Relaxed structures from a DFT study of these cases:
- an O vacancy with added 2 H near the interface of amorphous Al2O3 on bixbyite In2O3(001)
- an O vacancy near the interface of amorphous Al2O3 on bixbyite In2O3(001)

They can include metastable forms and reference structures, such as a clean host or a free molecule. Learned potentials proposed many of the starting structures, and made any amorphous part.

A periodic cell (Al44H2In48O137, charge +4), relaxed in r2SCAN:
231
Lattice="10.1571 0 0 0 10.1571 0 0 0 26.5713" pbc="T T T"
O 6.511 4.076 0.072
O 1.954 4.478 0.311
O 3.869 9.457 0.314
In 2.662 7.787 0.981
In 7.866 2.702 1.121
In 0.079 4.944 1.138
In 0.199 9.845 1.079
In 5.274 0.56 1.248
In 7.608 7.76 1.171
In 2.702 2.757 1.271
In 5.361 5.435 1.298
O 9.302 1.255 2.074
O 1.201 6.45 2.131
O 6.302 9.1 2.131
O 4.205 4.019 2.216
O 4.002 6.793 2.336
O 1.711 9.182 2.402
O 3.659 1.32 2.542
O 8.721 4.133 2.485
O 6.798 6.347 2.536
O 9.075 8.672 2.464
O 6.495 1.745 2.603
O 1.357 3.638 2.692
In 7.813 0.132 3.323
In 2.655 5.249 3.319
In 9.964 2.674 3.693
In 0.473 7.765 3.655
In 5.51 7.769 3.678
In 4.92 2.673 3.764
In 2.655 0.155 4
In 7.786 5.228 4.072
O 1.34 1.702 4.832
O 6.437 3.682 4.826
O 9.1 6.816 4.802
O 3.994 8.731 4.765
O 8.734 1.27 4.863
O 3.653 4.143 4.893
O 1.723 6.36 4.883
O 6.782 9.2 4.856
O 6.311 6.447 5.237
O 1.24 9.11 5.206
O 4.091 1.34 5.275
O 9.199 4.034 5.265
In 0.143 0.492 6.208
In 2.676 2.713 6.204
In 7.768 2.697 6.217
In 5.208 4.909 6.218
In 0.15 5.593 6.213
In 2.661 7.785 6.209
In 7.747 7.786 6.198
In 5.218 9.971 6.201
O 6.329 1.363 7.18
O 1.262 4.059 7.196
O 4.096 6.452 7.196
O 9.18 9.12 7.185
O 1.708 1.284 7.584
O 9.101 1.722 7.634
O 6.782 4.131 7.554
O 8.724 6.373 7.556
O 6.405 8.749 7.633
O 3.631 9.212 7.561
O 4.008 3.673 7.66
O 1.332 6.834 7.664
In 7.749 0.162 8.374
In 2.684 5.258 8.393
In 0.492 2.697 8.715
In 5.56 2.716 8.727
In 4.851 7.805 8.733
In 9.937 7.795 8.746
In 2.667 0.179 9.095
In 7.744 5.262 9.058
O 9.117 3.68 9.818
O 6.787 1.279 9.93
O 4.022 1.756 9.92
O 6.394 6.846 9.879
O 1.31 8.77 9.943
O 1.723 4.131 9.954
O 3.627 6.389 9.965
O 8.705 9.228 9.955
O 6.351 4.078 10.311
O 9.149 6.455 10.335
O 4.067 9.173 10.347
O 1.246 1.373 10.385
In 7.788 2.706 11.186
In 0.162 4.908 11.185
In 5.227 5.629 11.249
In 5.216 0.556 11.267
In 2.684 2.729 11.275
In 2.678 7.825 11.277
In 7.711 7.801 11.26
In 0.103 9.981 11.289
O 4.107 4.101 12.2
O 1.24 6.429 12.23
O 6.267 9.151 12.244
O 9.172 1.338 12.355
O 8.809 4.098 12.536
O 6.45 1.862 12.632
O 6.741 6.366 12.73
O 4.014 6.917 12.7
O 9.058 8.737 12.681
O 3.641 1.39 12.807
O 1.43 3.681 12.775
O 1.615 9.167 12.846
In 7.656 0.148 13.395
In 2.702 5.353 13.395
In 10.034 2.714 13.738
In 4.93 2.866 13.739
In 0.36 7.648 13.739
In 5.503 7.816 13.876
In 7.939 5.213 14.03
In 2.674 0.175 14.182
O 3.99 4.558 14.857
O 8.989 6.768 14.883
O 6.981 9.008 14.918
O 6.628 3.795 15.043
O 1.794 6.627 15.004
O 4.146 9.061 14.965
O 1.024 1.304 15.055
O 8.507 1.327 15.125
O 5.673 1.371 15.165
O 9.325 3.974 15.271
Al 7.098 2.191 15.7
O 6.391 6.535 15.718
Al 7.875 7.801 15.763
Al 9.839 0.611 16.006
O 9.583 9.032 16.021
Al 4.818 0.123 16.052
O 3.319 1.063 16.297
O 1.684 3.73 16.3
Al 6.105 4.903 16.347
Al 3.25 4.585 16.411
Al 0.034 4.434 16.672
Al 1.795 6.962 16.69
H 0.117 8.723 16.67
Al 1.906 1.942 16.767
O 4.761 3.976 17.21
O 7.125 2.101 17.443
O 7.558 4.866 17.448
O 0.396 6.032 17.426
O 0.466 1.094 17.531
O 3.083 5.998 17.506
O 1.607 8.492 17.453
O 5.688 9.818 17.522
O 7.84 7.859 17.621
H 8.479 8.46 18.083
O 9.671 3.638 18.23
O 2.399 2.732 18.438
Al 7.872 3.311 18.539
Al 7.707 6.263 18.484
Al 4.122 3.153 18.634
Al 6.461 0.883 18.674
Al 5.803 8.414 18.69
O 4.078 8.091 18.884
Al 2.444 8.71 18.959
Al 0.485 6.202 19.192
O 6.15 6.652 19.175
Al 0.535 0.538 19.272
O 4.889 1.712 19.326
Al 0.938 3.326 19.314
Al 3.644 6.346 19.294
O 9.492 9.465 19.521
O 2.265 0.132 19.644
O 6.685 4.036 19.675
O 3.942 4.548 19.726
O 8.971 6.488 19.7
O 6.699 9.542 19.725
O 7.665 1.761 19.793
O 1.907 7.141 19.857
O 1.152 4.858 20.095
O 0.24 2.017 20.225
Al 5.924 5.423 20.66
Al 8.216 9.674 20.726
Al 3.944 0.905 20.755
Al 6.47 2.648 20.917
O 4.4 6.514 21.017
Al 3.733 3.983 21.447
O 3.053 2.335 21.475
Al 8.569 6.688 21.496
Al 9.233 2.236 21.609
O 5.556 1.265 21.69
Al 1.63 6.045 21.733
O 3.715 9.518 21.739
O 5.414 3.988 21.793
O 7.237 5.668 21.796
O 7.848 8.282 21.825
O 9.037 0.504 22.015
O 7.747 3 22.06
O 10.064 6.077 22.152
Al 4.02 7.776 22.208
O 2.462 4.609 22.422
O 0.115 3.352 22.505
O 2.392 7.33 22.717
Al 1.759 2.771 22.81
O 1.408 0.939 22.912
Al 2.887 0.022 23.173
Al 6.942 4.206 23.173
Al 10.088 0.05 23.411
Al 6.913 8.276 23.425
Al 5.712 1.182 23.465
Al 9.982 4.851 23.538
O 5.201 7.736 23.503
O 0.094 8.544 23.923
O 6.876 10.018 23.979
O 4.059 0.972 24.058
O 6.154 2.733 24.134
O 8.422 4.629 24.219
O 6.126 5.4 24.178
O 7.954 7.332 24.442
O 1.618 3.199 24.55
O 0.938 5.838 24.535
Al 1.746 7.689 24.537
O 2.53 9.311 24.593
O 9.46 1.075 24.754
Al 4.831 6.332 24.924
O 4.104 4.548 25.247
Al 2.353 4.897 25.26
Al 7.902 0.375 25.391
Al 7.463 5.751 25.35
O 3.129 6.777 25.41
Al 9.43 7.78 25.42
Al 0.463 2.259 25.579
Al 5.276 3.248 25.592
Al 3.224 0.464 25.736
O 6.008 6.731 26.302
O 0.889 8.067 26.281
O 8.598 9.165 26.298
O 4.212 1.994 26.414
O 1.592 1.159 26.475
O 6.901 1.224 26.485
O 9.587 3.244 26.546
O 8.798 6.345 26.56

A periodic cell (Al44H2In48O137, charge +4), relaxed in r2SCAN:
231
Lattice="10.1571 0 0 0 10.1571 0 0 0 26.5713" pbc="T T T"
O 8.866 6.355 0.003
O 6.555 4.076 0.092
O 2.031 4.496 0.338
O 3.926 9.476 0.328
In 2.722 7.798 0.982
In 7.919 2.712 1.117
In 0.132 4.953 1.131
In 0.252 9.858 1.086
In 5.327 0.579 1.248
In 7.654 7.769 1.168
In 2.747 2.759 1.275
In 5.404 5.441 1.298
O 9.342 1.263 2.088
O 1.238 6.458 2.141
O 6.346 9.111 2.132
O 4.245 4.031 2.229
O 4.044 6.799 2.347
O 1.753 9.185 2.413
O 3.7 1.326 2.55
O 8.761 4.148 2.485
O 6.834 6.364 2.54
O 9.112 8.685 2.474
O 6.535 1.761 2.611
O 1.396 3.639 2.7
In 7.845 0.141 3.323
In 2.683 5.258 3.315
In 9.988 2.691 3.689
In 0.498 7.77 3.653
In 5.532 7.788 3.669
In 4.945 2.681 3.767
In 2.673 0.17 3.999
In 7.806 5.24 4.066
O 1.351 1.711 4.838
O 6.448 3.705 4.828
O 9.112 6.832 4.811
O 4.008 8.741 4.77
O 8.746 1.288 4.869
O 3.664 4.154 4.901
O 1.738 6.364 4.889
O 6.794 9.221 4.859
O 6.317 6.463 5.239
O 1.248 9.125 5.21
O 4.095 1.358 5.284
O 9.21 4.048 5.268
In 0.144 0.506 6.206
In 2.675 2.73 6.203
In 7.773 2.715 6.209
In 5.207 4.934 6.214
In 0.151 5.611 6.209
In 2.661 7.8 6.205
In 7.744 7.801 6.193
In 5.217 9.98 6.193
O 6.321 1.383 7.168
O 1.251 4.073 7.205
O 4.089 6.468 7.21
O 9.17 9.14 7.181
O 1.69 1.31 7.592
O 9.089 1.744 7.642
O 6.774 4.144 7.554
O 8.71 6.385 7.567
O 6.391 8.763 7.636
O 3.614 9.235 7.563
O 3.995 3.699 7.663
O 1.32 6.853 7.665
In 7.728 0.187 8.355
In 2.662 5.274 8.389
In 0.469 2.725 8.72
In 5.543 2.728 8.709
In 4.819 7.836 8.734
In 9.91 7.807 8.736
In 2.634 0.195 9.093
In 7.716 5.278 9.061
O 9.083 3.693 9.849
O 6.755 1.298 9.922
O 3.982 1.789 9.904
O 6.34 6.849 9.875
O 1.257 8.789 9.938
O 8.662 9.246 9.933
O 1.691 4.17 9.972
O 3.573 6.411 9.977
O 6.314 4.096 10.306
O 1.208 1.399 10.392
O 9.111 6.478 10.36
O 4.017 9.195 10.356
In 7.735 2.722 11.198
In 0.112 4.921 11.207
In 5.152 5.613 11.232
In 7.636 7.842 11.223
In 5.167 0.611 11.256
In 2.662 2.754 11.275
In 2.612 7.842 11.273
In 0.033 10.023 11.263
O 6.189 9.188 12.22
O 4.079 4.103 12.256
O 1.171 6.429 12.332
O 9.101 1.351 12.386
O 6.384 1.918 12.629
O 8.767 4.115 12.592
O 8.945 8.788 12.638
O 1.347 3.676 12.745
O 6.634 6.392 12.701
O 3.899 6.912 12.719
O 3.615 1.405 12.798
O 1.557 9.175 12.787
In 7.53 0.183 13.441
In 2.643 5.314 13.416
In 10.006 2.69 13.738
In 0.205 7.713 13.666
In 5.394 7.862 13.791
In 4.837 2.846 13.88
In 7.705 5.154 13.988
In 2.66 0.146 14.123
O 6.945 8.873 14.848
O 8.912 6.643 14.866
O 4.141 9.117 14.944
O 1.069 1.327 15.016
O 3.63 4.371 14.96
O 5.874 1.321 15.125
O 6.444 3.814 15.08
O 8.54 0.963 15.242
O 8.905 3.519 15.376
O 1.842 6.393 15.38
O 0.266 8.766 15.618
Al 7.327 2.254 15.675
Al 7.646 7.585 15.702
Al 10.021 0.291 15.828
O 6.272 6.451 15.755
Al 4.877 0.173 16.018
O 3.374 1.172 16.185
O 1.324 3.779 16.26
Al 2.704 5.023 16.348
Al 6.052 4.866 16.502
Al 0.861 7.316 16.515
Al 1.951 2.098 16.6
Al 9.788 4.329 16.676
O 4.64 4.229 17.299
O 10.026 5.979 17.347
O 7.047 2.126 17.418
O 7.662 4.841 17.445
O 8.058 7.924 17.429
O 0.381 1.027 17.474
O 5.664 9.768 17.508
H 9.95 1.836 17.667
H 8.599 8.585 17.937
O 2.523 5.779 17.96
O 1.192 8.024 18.079
O 9.601 3.326 18.183
O 2.333 2.699 18.321
Al 8.094 6.348 18.385
Al 4.036 3.205 18.578
Al 7.801 3.255 18.571
Al 6.384 0.878 18.65
Al 5.788 8.352 18.721
O 4.074 7.898 18.782
Al 0.81 6.311 18.979
O 6.478 6.706 19.124
Al 2.473 8.536 19.156
O 4.829 1.729 19.293
Al 0.94 3.338 19.285
Al 0.552 0.445 19.382
Al 3.59 6.188 19.382
O 9.342 9.574 19.469
O 2.243 0.017 19.621
O 6.694 4.042 19.686
O 9.235 6.638 19.692
O 7.607 1.734 19.77
O 3.909 4.452 19.828
O 6.571 9.56 19.763
O 1.036 4.861 20.017
O 0.31 1.997 20.232
O 2.098 7.056 20.212
Al 6.116 5.505 20.626
Al 8.131 9.746 20.725
Al 4.105 0.937 20.813
Al 6.546 2.693 20.945
O 4.611 6.536 20.973
Al 8.721 6.748 21.416
Al 3.852 3.962 21.527
O 3.172 2.304 21.571
O 5.67 1.289 21.712
Al 9.349 2.251 21.663
O 3.795 9.515 21.718
O 5.54 4.037 21.839
O 7.415 5.689 21.778
Al 1.687 6.092 21.763
O 7.899 8.312 21.813
O 9.089 0.516 22.012
O 7.855 3.023 22.048
O 10.143 6.126 22.22
Al 4.13 7.753 22.195
O 2.521 4.616 22.402
O 0.205 3.364 22.564
Al 1.849 2.778 22.842
O 2.537 7.308 22.809
O 1.467 0.932 22.909
Al 2.957 0.016 23.167
Al 7.032 4.245 23.16
Al 10.146 0.044 23.407
Al 7.002 8.277 23.416
Al 5.8 1.191 23.494
Al 10.041 4.896 23.547
O 5.286 7.753 23.513
O 0.174 8.546 23.932
O 6.959 10.023 23.986
O 4.144 0.957 24.057
O 6.238 2.748 24.142
O 8.493 4.638 24.245
O 6.207 5.429 24.177
O 8.03 7.356 24.465
O 1.739 3.173 24.588
O 1.02 5.831 24.574
Al 1.843 7.695 24.561
O 2.59 9.335 24.608
O 9.53 1.077 24.757
Al 4.905 6.359 24.926
O 4.177 4.57 25.23
Al 2.426 4.892 25.281
Al 7.539 5.777 25.349
Al 7.975 0.379 25.399
Al 9.509 7.794 25.43
O 3.214 6.801 25.474
Al 0.533 2.258 25.581
Al 5.339 3.264 25.586
Al 3.286 0.475 25.737
O 6.08 6.74 26.315
O 0.957 8.081 26.296
O 8.673 9.177 26.314
O 4.269 2.01 26.411
O 1.649 1.162 26.5
O 6.966 1.223 26.492
O 9.659 3.242 26.555

A periodic cell (Al44H2In48O137, charge +4), relaxed in r2SCAN:
231
Lattice="10.1571 0 0 0 10.1571 0 0 0 26.5713" pbc="T T T"
O 8.873 6.357 0.008
O 6.557 4.069 0.096
O 2.04 4.511 0.342
O 3.929 9.484 0.33
In 2.725 7.804 0.968
In 7.923 2.714 1.111
In 0.131 4.962 1.117
In 0.25 9.862 1.072
In 5.33 0.588 1.241
In 7.644 7.773 1.153
In 2.747 2.763 1.263
In 5.397 5.438 1.283
O 9.342 1.264 2.092
O 1.231 6.461 2.14
O 6.34 9.114 2.129
O 4.24 4.037 2.232
O 4.036 6.802 2.34
O 1.744 9.187 2.411
O 3.695 1.33 2.549
O 8.759 4.153 2.484
O 6.821 6.369 2.534
O 9.1 8.689 2.468
O 6.531 1.766 2.615
O 1.395 3.635 2.698
In 7.838 0.142 3.312
In 2.673 5.262 3.301
In 0.483 7.774 3.638
In 9.978 2.697 3.678
In 5.517 7.793 3.653
In 4.933 2.683 3.759
In 2.655 0.177 3.987
In 7.791 5.245 4.051
O 1.332 1.715 4.841
O 6.429 3.714 4.825
O 9.094 6.84 4.808
O 3.992 8.745 4.763
O 8.729 1.292 4.868
O 3.644 4.159 4.901
O 1.72 6.364 4.884
O 6.778 9.229 4.855
O 6.297 6.47 5.234
O 1.226 9.13 5.205
O 4.073 1.366 5.285
O 9.19 4.051 5.264
In 0.12 0.51 6.196
In 2.652 2.736 6.195
In 7.751 2.719 6.194
In 5.184 4.941 6.201
In 0.13 5.617 6.194
In 2.637 7.804 6.186
In 7.72 7.806 6.181
In 5.196 9.984 6.178
O 6.296 1.389 7.163
O 1.219 4.076 7.204
O 4.058 6.47 7.2
O 9.145 9.147 7.183
O 6.747 4.142 7.548
O 1.654 1.317 7.599
O 9.058 1.753 7.643
O 8.686 6.39 7.563
O 6.363 8.772 7.63
O 3.579 9.242 7.553
O 3.966 3.707 7.663
O 1.293 6.862 7.659
In 7.701 0.194 8.343
In 2.626 5.278 8.374
In 0.435 2.73 8.717
In 5.513 2.729 8.693
In 4.778 7.844 8.709
In 9.882 7.81 8.725
In 7.686 5.278 9.044
In 2.582 0.186 9.083
O 6.296 6.844 9.832
O 6.725 1.296 9.922
O 3.934 1.789 9.883
O 9.053 3.688 9.873
O 1.211 8.79 9.947
O 8.627 9.263 9.939
O 1.655 4.174 9.971
O 3.519 6.422 9.966
O 6.286 4.097 10.3
O 3.96 9.189 10.347
O 1.149 1.403 10.418
O 9.076 6.474 10.353
In 5.104 0.604 11.22
In 7.697 2.729 11.196
In 0.082 4.927 11.214
In 5.091 5.613 11.187
In 7.588 7.839 11.177
In 2.632 2.759 11.265
In 2.558 7.836 11.28
In 10.153 10.018 11.287
O 4.053 4.104 12.242
O 6.112 9.169 12.2
O 1.121 6.422 12.361
O 9.057 1.331 12.521
O 6.321 1.909 12.58
O 8.745 4.093 12.629
O 6.574 6.424 12.613
O 8.885 8.773 12.623
O 1.329 3.678 12.743
O 3.851 6.91 12.715
O 3.571 1.393 12.794
O 1.5 9.167 12.8
In 7.44 0.17 13.351
In 2.624 5.311 13.444
In 0.124 7.695 13.685
In 10.033 2.714 13.776
In 5.343 7.848 13.793
In 4.81 2.822 13.868
In 7.576 5.175 13.895
In 2.611 0.14 14.126
O 8.838 6.558 14.848
O 7.005 8.859 14.834
O 3.589 4.246 14.938
O 4.151 9.159 14.935
O 0.98 1.268 15.088
O 5.977 1.27 15.077
O 6.461 3.778 15.063
O 1.965 6.355 15.365
O 8.918 3.255 15.489
O 6.15 6.366 15.521
O 0.351 8.675 15.621
O 8.444 0.633 15.684
Al 7.336 2.268 15.739
Al 7.551 7.476 15.714
H 7.796 10.024 15.72
Al 4.871 0.226 16.014
Al 10.121 0.155 16.038
O 3.382 1.252 16.103
O 1.284 3.805 16.245
Al 2.768 4.976 16.372
Al 6.067 4.856 16.468
Al 1.05 7.286 16.545
Al 1.946 2.145 16.603
Al 9.729 4.356 16.706
O 4.618 4.282 17.262
O 10.071 6.049 17.329
O 6.985 2.212 17.447
O 7.711 4.883 17.378
O 7.628 7.848 17.401
O 5.674 9.864 17.479
O 0.489 1.015 17.589
H 10.016 1.782 17.77
O 2.545 5.828 17.939
O 1.36 8.13 18.043
O 9.626 3.384 18.241
O 2.371 2.766 18.299
Al 8.121 6.438 18.369
Al 6.076 8.309 18.544
Al 4.094 3.229 18.581
Al 7.827 3.277 18.606
Al 6.426 0.889 18.667
O 4.261 7.888 18.728
Al 0.862 6.405 18.993
Al 2.674 8.578 19.12
O 6.549 6.643 19.245
O 4.877 1.76 19.293
Al 0.987 3.414 19.307
Al 3.683 6.222 19.367
Al 0.77 0.487 19.528
O 2.505 0.089 19.633
O 6.685 4.04 19.678
O 9.288 6.679 19.674
O 6.78 9.548 19.656
O 9.68 9.539 19.748
O 7.679 1.765 19.757
O 3.927 4.471 19.812
O 1.106 4.945 20.038
O 2.195 7.124 20.181
O 0.421 2.058 20.28
Al 6.164 5.512 20.656
Al 8.264 9.714 20.731
Al 4.065 0.916 20.763
Al 6.554 2.68 20.937
O 4.627 6.511 21.006
Al 8.753 6.754 21.401
Al 3.878 3.977 21.517
O 3.187 2.317 21.555
O 5.668 1.271 21.68
Al 9.366 2.267 21.672
Al 1.721 6.089 21.715
O 3.826 9.502 21.746
O 5.563 4.034 21.842
O 7.47 5.673 21.806
O 7.931 8.308 21.825
O 7.865 3.028 22.038
O 9.079 0.558 22.069
O 0.024 6.145 22.209
Al 4.146 7.744 22.202
O 2.543 4.617 22.402
O 0.219 3.383 22.577
Al 1.87 2.794 22.834
O 2.548 7.297 22.806
O 1.489 0.936 22.9
Al 2.98 0.018 23.17
Al 7.058 4.243 23.158
Al 0.007 0.056 23.416
Al 7.02 8.275 23.411
Al 5.808 1.184 23.464
Al 10.056 4.922 23.537
O 5.304 7.739 23.525
O 0.186 8.554 23.937
O 6.962 10.019 23.986
O 4.159 0.964 24.062
O 6.256 2.734 24.135
O 6.221 5.413 24.187
O 8.517 4.639 24.252
O 8.041 7.355 24.47
Al 1.852 7.695 24.543
O 1.76 3.177 24.59
O 1.023 5.844 24.589
O 2.598 9.338 24.609
O 9.548 1.077 24.777
Al 4.919 6.364 24.917
O 4.187 4.575 25.239
Al 2.435 4.9 25.28
Al 7.556 5.777 25.343
Al 7.979 0.381 25.391
Al 9.521 7.797 25.428
O 3.224 6.807 25.473
Al 0.545 2.268 25.578
Al 5.35 3.264 25.571
Al 3.296 0.481 25.732
O 6.09 6.742 26.316
O 0.962 8.092 26.302
O 8.674 9.177 26.312
O 4.279 2.016 26.412
O 1.659 1.171 26.504
O 6.979 1.217 26.5
O 9.671 3.242 26.563

A periodic cell (Al44H2In48O137, charge +4), relaxed in r2SCAN:
231
Lattice="10.1571 0 0 0 10.1571 0 0 0 26.5713" pbc="T T T"
O 6.5 4.069 0.096
O 1.958 4.486 0.307
O 3.875 9.468 0.324
In 2.672 7.791 0.98
In 7.872 2.708 1.124
In 0.082 4.953 1.135
In 0.21 9.853 1.078
In 5.284 0.567 1.247
In 7.618 7.766 1.168
In 2.704 2.763 1.272
In 5.371 5.44 1.303
O 9.308 1.258 2.079
O 1.207 6.451 2.134
O 6.308 9.102 2.13
O 4.207 4.025 2.222
O 4.01 6.795 2.338
O 1.716 9.183 2.406
O 3.664 1.323 2.544
O 8.727 4.136 2.488
O 6.808 6.353 2.538
O 9.081 8.676 2.467
O 6.501 1.746 2.61
O 1.361 3.639 2.694
In 7.817 0.13 3.321
In 2.66 5.248 3.317
In 9.969 2.672 3.688
In 0.474 7.763 3.652
In 5.514 7.769 3.673
In 4.919 2.671 3.763
In 2.659 0.152 3.996
In 7.787 5.223 4.071
O 1.341 1.696 4.833
O 6.437 3.677 4.827
O 9.101 6.809 4.802
O 3.995 8.723 4.764
O 8.737 1.263 4.864
O 3.652 4.137 4.9
O 1.723 6.352 4.881
O 6.784 9.195 4.856
O 6.307 6.439 5.237
O 1.242 9.104 5.207
O 4.092 1.334 5.278
O 9.2 4.024 5.265
In 0.143 0.484 6.204
In 2.676 2.702 6.204
In 7.769 2.685 6.211
In 5.208 4.9 6.218
In 0.152 5.581 6.205
In 2.661 7.774 6.203
In 7.742 7.773 6.192
In 5.216 9.959 6.196
O 6.329 1.35 7.175
O 1.257 4.043 7.202
O 4.091 6.437 7.197
O 9.176 9.109 7.176
O 1.705 1.273 7.586
O 9.099 1.711 7.636
O 6.781 4.112 7.553
O 8.719 6.354 7.551
O 6.4 8.736 7.632
O 3.629 9.198 7.556
O 4.007 3.658 7.666
O 1.331 6.817 7.655
In 7.747 0.147 8.362
In 2.675 5.239 8.388
In 0.49 2.685 8.719
In 5.56 2.693 8.72
In 4.842 7.787 8.727
In 9.928 7.776 8.724
In 2.658 0.156 9.088
In 7.755 5.227 9.053
O 9.121 3.656 9.837
O 6.386 6.802 9.847
O 6.787 1.255 9.925
O 4.018 1.731 9.917
O 1.289 8.748 9.912
O 8.692 9.205 9.947
O 1.722 4.125 9.974
O 3.606 6.36 9.968
O 6.356 4.035 10.311
O 9.167 6.433 10.328
O 4.045 9.139 10.343
O 1.238 1.357 10.386
In 5.212 0.52 11.244
In 7.793 2.667 11.196
In 0.162 4.9 11.211
In 5.223 5.582 11.222
In 7.698 7.761 11.23
In 2.689 2.7 11.276
In 2.623 7.792 11.261
In 0.083 9.966 11.271
O 4.134 4.048 12.225
O 6.248 9.111 12.214
O 9.175 1.311 12.406
O 1.189 6.412 12.374
O 8.803 4.074 12.541
O 6.464 1.779 12.631
O 6.745 6.329 12.667
O 3.965 6.872 12.658
O 9.017 8.713 12.659
O 1.595 9.139 12.749
O 3.65 1.351 12.815
O 1.45 3.665 12.772
In 7.648 0.075 13.413
In 2.739 5.292 13.399
In 10.044 2.721 13.747
In 4.974 2.788 13.749
In 0.274 7.691 13.794
In 5.423 7.802 13.78
In 7.908 5.183 14.034
In 2.609 0.121 14.128
O 4.141 4.581 14.902
O 6.9 8.914 14.893
O 1.082 1.405 15.003
O 6.702 3.609 15.023
O 8.89 6.788 14.993
O 4.068 9.027 14.967
O 5.685 1.302 15.207
O 9.36 4.027 15.247
O 8.587 1.01 15.275
O 2.013 6.265 15.264
O 6.178 6.359 15.441
O 0.632 8.809 15.615
Al 7.184 2.003 15.761
Al 7.491 7.553 15.761
Al 10.119 0.304 15.888
Al 4.744 0.104 16.055
Al 5.825 4.747 16.109
O 1.692 3.825 16.333
Al 3.09 4.974 16.315
O 3.223 0.97 16.379
Al 0.098 4.649 16.585
Al 1.625 7.364 16.595
Al 1.88 2.041 16.716
O 4.585 4.013 17.19
O 7.376 4.915 17.311
H 2.25 9.533 17.272
O 0.376 6.29 17.418
O 0.529 0.968 17.466
O 7.196 2.064 17.528
O 7.382 7.789 17.509
O 5.599 9.882 17.527
O 3.094 6.222 17.612
O 1.983 8.718 17.741
O 9.656 3.807 18.12
Al 7.864 3.504 18.32
Al 7.582 6.292 18.393
O 2.289 2.691 18.459
Al 5.894 8.4 18.534
Al 4.022 3.131 18.585
Al 6.432 0.854 18.723
H 9.267 9.066 18.852
O 4.204 8.128 19.113
Al 0.692 0.694 19.245
Al 0.433 6.347 19.199
Al 4.061 6.294 19.164
O 5.989 6.446 19.156
Al 0.876 3.464 19.26
O 4.892 1.753 19.353
Al 2.606 8.713 19.438
O 8.863 6.59 19.622
O 6.741 9.432 19.646
O 9.565 9.598 19.6
O 6.866 3.938 19.702
O 4.002 4.503 19.693
O 2.337 0.244 19.785
O 7.619 1.457 20.032
O 1.142 4.981 20.016
O 0.17 2.126 20.139
O 1.621 7.381 20.092
Al 6.003 5.314 20.679
Al 3.94 0.972 20.801
Al 8.069 9.893 20.776
Al 6.494 2.581 20.946
O 4.376 6.385 21.085
Al 3.746 4.109 21.438
O 3.09 2.422 21.509
Al 8.544 6.782 21.458
Al 9.249 2.268 21.616
O 5.542 1.227 21.739
Al 1.619 6.177 21.67
O 3.707 9.48 21.718
O 5.449 3.948 21.778
O 7.269 5.697 21.799
O 7.825 8.38 21.823
O 9.13 0.533 22.024
O 7.753 2.978 22.107
O 10.041 6.147 22.114
Al 4.063 7.729 22.221
O 2.417 4.69 22.375
O 0.136 3.39 22.484
Al 1.79 2.825 22.797
O 2.424 7.366 22.759
O 1.459 0.966 22.909
Al 6.964 4.194 23.2
Al 2.905 10.15 23.183
Al 10.142 0.073 23.425
Al 6.931 8.31 23.433
Al 5.719 1.185 23.507
Al 9.99 4.914 23.485
O 5.226 7.75 23.525
O 0.11 8.562 23.931
O 6.904 10.043 23.995
O 4.078 0.937 24.079
O 6.154 2.742 24.158
O 8.449 4.651 24.214
O 6.141 5.404 24.181
O 7.971 7.353 24.437
O 1.643 3.224 24.543
O 0.935 5.869 24.533
Al 1.759 7.698 24.543
O 2.51 9.332 24.623
O 9.492 1.093 24.765
Al 4.844 6.339 24.934
O 4.105 4.566 25.238
Al 2.35 4.914 25.254
Al 7.487 5.78 25.333
Al 7.936 0.392 25.4
O 3.141 6.792 25.43
Al 9.449 7.793 25.42
Al 0.483 2.291 25.577
Al 5.268 3.266 25.604
Al 3.225 0.474 25.745
O 6.026 6.735 26.304
O 0.896 8.076 26.298
O 8.616 9.175 26.303
O 4.217 2.005 26.419
O 1.602 1.185 26.486
O 6.92 1.223 26.495
O 9.592 3.255 26.551
O 8.808 6.357 26.558
